Relaxed surfaces of Bi3S4 (R-3m)

Miller indices refer to the conventional cell with roughly a = 4.2 Å, c = 39.7 Å. A slab's termination, or an adsorbate's site, needn't be the most stable one. Unless it was free, the lattice is the bulk crystal's, which may come from another functional.

A (0001) slab (3 Bi and 4 S atoms), relaxed in RPBE:
7
Lattice="4.1785 0 0 -2.0893 3.6187 0 0 0 23.9489" pbc="T T F"
S 0 0 7.04
Bi 0 2.412 8.357
S 2.089 1.206 10.369
Bi 0 0 11.974
S 0 2.412 13.58
Bi 2.089 1.206 15.592
S 0 0 16.909

A (0001) slab with H added as an adsorbate (9 Bi, 1 H and 12 S atoms), relaxed in RPBE with the first 12 atoms held:
22
Lattice="0 7.2374 0 -6.2678 3.6187 0 0 0 23.9489" pbc="T T F"
S 0 0 5.79
S -2.089 3.619 5.79
S -4.179 7.237 5.79
Bi -4.179 2.412 7.107
Bi 0 2.412 7.107
Bi -2.089 6.031 7.107
S -2.089 1.206 9.119
S -4.179 4.825 9.119
S 0 4.825 9.119
Bi 0 0 10.724
Bi -2.089 3.619 10.724
Bi -4.179 7.237 10.724
S -0.042 2.437 12.297
S -2.047 6.055 12.297
S -4.179 9.602 12.297
Bi -2.089 1.206 14.332
Bi 0 4.825 14.332
Bi -4.179 4.825 15.574
S -1.747 3.421 15.851
S -0.342 7.04 15.851
S -4.179 7.633 15.851
H -4.179 4.825 17.391

A (0001) slab with H added as an adsorbate (9 Bi, 1 H and 12 S atoms), relaxed in RPBE with the first 12 atoms held:
22
Lattice="0 7.2374 0 -6.2678 3.6187 0 0 0 23.9489" pbc="T T F"
S 0 0 5.79
S -2.089 3.619 5.79
S -4.179 7.237 5.79
Bi -4.179 2.412 7.107
Bi 0 2.412 7.107
Bi -2.089 6.031 7.107
S -2.089 1.206 9.119
S -4.179 4.825 9.119
S 0 4.825 9.119
Bi 0 0 10.724
Bi -2.089 3.619 10.724
Bi -4.179 7.237 10.724
S -4.241 2.449 12.29
S -2.089 5.959 12.29
S -6.205 6.068 12.29
H -2.089 1.206 14.223
Bi -4.179 4.825 14.362
Bi 0 4.825 14.362
S -5.917 3.416 15.902
S -2.089 4.024 15.902
S -4.53 7.035 15.902
Bi -2.089 1.206 16.027

A (0001) slab with OH added as an adsorbate (9 Bi, 1 H, 1 O and 12 S atoms), relaxed in RPBE with the first 12 atoms held:
23
Lattice="0 7.2374 0 -6.2678 3.6187 0 0 0 23.9489" pbc="T T F"
S 0 0 5.79
S -2.089 3.619 5.79
S -4.179 7.237 5.79
Bi -4.179 2.412 7.107
Bi 0 2.412 7.107
Bi -2.089 6.031 7.107
S -2.089 1.206 9.119
S -4.179 4.825 9.119
S 0 4.825 9.119
Bi 0 0 10.724
Bi -2.089 3.619 10.724
Bi -4.179 7.237 10.724
S -0.037 2.433 12.297
S -2.056 6.052 12.296
S -4.18 9.61 12.296
Bi -2.073 1.199 14.319
Bi -6.251 8.437 14.319
Bi -4.117 4.793 15.722
S -0.331 7.043 15.83
S -4.174 7.626 15.833
S -1.699 3.395 15.864
O -4.002 4.727 17.806
H -4.765 5.182 18.206

A (0001) slab with OH added as an adsorbate (9 Bi, 1 H, 1 O and 12 S atoms), relaxed in RPBE with the first 12 atoms held:
23
Lattice="0 7.2374 0 -6.2678 3.6187 0 0 0 23.9489" pbc="T T F"
S 0 0 5.79
S -2.089 3.619 5.79
S -4.179 7.237 5.79
Bi -4.179 2.412 7.107
Bi 0 2.412 7.107
Bi -2.089 6.031 7.107
S -2.089 1.206 9.119
S -4.179 4.825 9.119
S 0 4.825 9.119
Bi 0 0 10.724
Bi -2.089 3.619 10.724
Bi -4.179 7.237 10.724
S -4.178 2.412 12.172
S 0 2.413 12.341
S -2.089 6.031 12.334
Bi -2.241 1.298 14.533
Bi -4.184 4.647 14.534
Bi -6.113 8.528 14.535
O -4.178 2.412 15.583
S -0.307 0.177 15.798
S -1.782 3.795 15.799
S -4.179 6.882 15.798
H -4.177 2.412 16.557

A (0001) slab (9 Bi and 12 S atoms), relaxed in RPBE with the first 12 atoms held:
21
Lattice="0 7.2374 0 -6.2678 3.6187 0 0 0 23.9489" pbc="T T F"
S 0 0 5.79
S -2.089 3.619 5.79
S -4.179 7.237 5.79
Bi -4.179 2.412 7.107
Bi 0 2.412 7.107
Bi -2.089 6.031 7.107
S -2.089 1.206 9.119
S -4.179 4.825 9.119
S 0 4.825 9.119
Bi 0 0 10.724
Bi -2.089 3.619 10.724
Bi -4.179 7.237 10.724
S -0.002 2.414 12.327
S -2.088 6.032 12.327
S -4.179 9.648 12.327
Bi -2.088 1.206 14.349
Bi 0.001 4.824 14.349
Bi -4.178 4.825 14.353
S -6.264 3.62 15.666
S -2.092 3.62 15.666
S -4.177 7.234 15.666

A (0001) slab with O added as an adsorbate (9 Bi, 1 O and 12 S atoms), relaxed in RPBE with the first 12 atoms held:
22
Lattice="0 7.2374 0 -6.2678 3.6187 0 0 0 23.9489" pbc="T T F"
S 0 0 5.79
S -2.089 3.619 5.79
S -4.179 7.237 5.79
Bi -4.179 2.412 7.107
Bi 0 2.412 7.107
Bi -2.089 6.031 7.107
S -2.089 1.206 9.119
S -4.179 4.825 9.119
S 0 4.825 9.119
Bi 0 0 10.724
Bi -2.089 3.619 10.724
Bi -4.179 7.237 10.724
S -4.179 2.412 12.234
S 0 2.412 12.197
S -2.089 6.031 12.234
Bi -1.826 1.358 14.911
Bi 0 4.521 14.911
Bi -4.442 4.977 14.911
O 0 2.412 15.702
S -2.398 3.797 16.135
S 0 6.881 16.135
S -3.87 7.416 16.135

A (0001) slab with CO added as an adsorbate (9 Bi, 1 C, 1 O and 12 S atoms), relaxed in RPBE with the first 12 atoms held:
23
Lattice="0 7.2374 0 -6.2678 3.6187 0 0 0 23.9489" pbc="T T F"
S 0 0 5.79
S -2.089 3.619 5.79
S -4.179 7.237 5.79
Bi -4.179 2.412 7.107
Bi 0 2.412 7.107
Bi -2.089 6.031 7.107
S -2.089 1.206 9.119
S -4.179 4.825 9.119
S 0 4.825 9.119
Bi 0 0 10.724
Bi -2.089 3.619 10.724
Bi -4.179 7.237 10.724
S -4.179 2.413 12.326
S -6.267 6.031 12.326
S -2.089 6.03 12.329
Bi -2.089 1.206 14.345
Bi -4.177 4.825 14.347
Bi -0.001 4.825 14.347
S -2.089 3.619 15.663
S -4.176 7.237 15.662
S -0.002 7.237 15.662
O -2.089 7.673 19.632
C -2.089 6.547 19.804

A (0001) slab with C added as an adsorbate (9 Bi, 1 C and 12 S atoms), relaxed in RPBE with the first 12 atoms held:
22
Lattice="0 7.2374 0 -6.2678 3.6187 0 0 0 23.9489" pbc="T T F"
S 0 0 5.79
S -2.089 3.619 5.79
S -4.179 7.237 5.79
Bi -4.179 2.412 7.107
Bi 0 2.412 7.107
Bi -2.089 6.031 7.107
S -2.089 1.206 9.119
S -4.179 4.825 9.119
S 0 4.825 9.119
Bi 0 0 10.724
Bi -2.089 3.619 10.724
Bi -4.179 7.237 10.724
S -4.178 2.412 12.163
S -0.001 2.412 12.163
S -2.089 6.032 12.164
Bi -2.089 8.033 15.696
Bi -3.866 4.838 15.866
Bi -0.313 4.838 15.866
C -2.089 5.98 16.669
S -2.089 3.022 17.038
S -5.937 3.736 16.963
S -4.509 7.355 16.963

A (0001) slab with C added as an adsorbate (9 Bi, 1 C and 12 S atoms), relaxed in RPBE with the first 12 atoms held:
22
Lattice="0 7.2374 0 -6.2678 3.6187 0 0 0 23.9489" pbc="T T F"
S 0 0 5.79
S -2.089 3.619 5.79
S -4.179 7.237 5.79
Bi -4.179 2.412 7.107
Bi 0 2.412 7.107
Bi -2.089 6.031 7.107
S -2.089 1.206 9.119
S -4.179 4.825 9.119
S 0 4.825 9.119
Bi 0 0 10.724
Bi -2.089 3.619 10.724
Bi -4.179 7.237 10.724
S 0 2.413 12.207
S -2.089 6.031 12.207
S -4.18 2.413 12.299
C -4.181 2.414 14.046
Bi -4.181 4.5 15.147
Bi -5.988 8.608 15.147
Bi -2.374 1.371 15.151
S -6.11 3.528 16.612
S -2.251 3.529 16.613
S -4.182 7.422 16.613

A (0001) slab (9 Bi and 12 S atoms), relaxed in RPBE with the first 12 atoms held:
21
Lattice="0 7.2374 0 -6.2678 3.6187 0 0 0 23.9489" pbc="T T F"
S 0 0 5.79
S -2.089 3.619 5.79
S -4.179 7.237 5.79
Bi -4.179 2.412 7.107
Bi 0 2.412 7.107
Bi -2.089 6.031 7.107
S -2.089 1.206 9.119
S -4.179 4.825 9.119
S 0 4.825 9.119
Bi 0 0 10.724
Bi -2.089 3.619 10.724
Bi -4.179 7.237 10.724
S -4.168 2.412 12.237
S -0.011 2.412 12.237
S -2.089 6.05 12.179
Bi -3.654 3.988 15.082
Bi -0.525 3.988 15.082
Bi -2.089 7.24 15.315
S -4.016 6.107 16.573
S -0.163 6.107 16.573
S -2.089 2.505 16.667

A (0001) slab with BiS2 beyond the crystal's formula (7 Bi and 10 S atoms), relaxed in r2SCAN+rVV10:
17
Lattice="4.1785 0 0 -2.0893 3.6187 0 0 0 41.7798" pbc="T T F"
S 0 0 7.246
Bi 0 2.412 8.579
S 2.089 1.206 10.385
Bi 0 0 12.159
S 0 2.412 13.508
S 2.089 1.206 16.168
Bi 0 0 17.426
S 0 2.412 19.355
Bi 2.089 1.206 20.89
S 0 0 22.425
Bi 0 2.412 24.353
S 2.089 1.206 25.612
S 0 0 28.271
Bi 0 2.412 29.621
S 2.089 1.206 31.395
Bi 0 0 33.201
S 0 2.412 34.534

A (0001) slab (3 Bi and 4 S atoms), relaxed in r2SCAN+rVV10:
7
Lattice="4.1785 0 0 -2.0893 3.6187 0 0 0 23.8969" pbc="T T F"
S 0 0 7.236
Bi 0 2.412 8.505
S 2.089 1.206 10.41
Bi 0 0 11.948
S 0 2.412 13.486
Bi 2.089 1.206 15.391
S 0 0 16.661
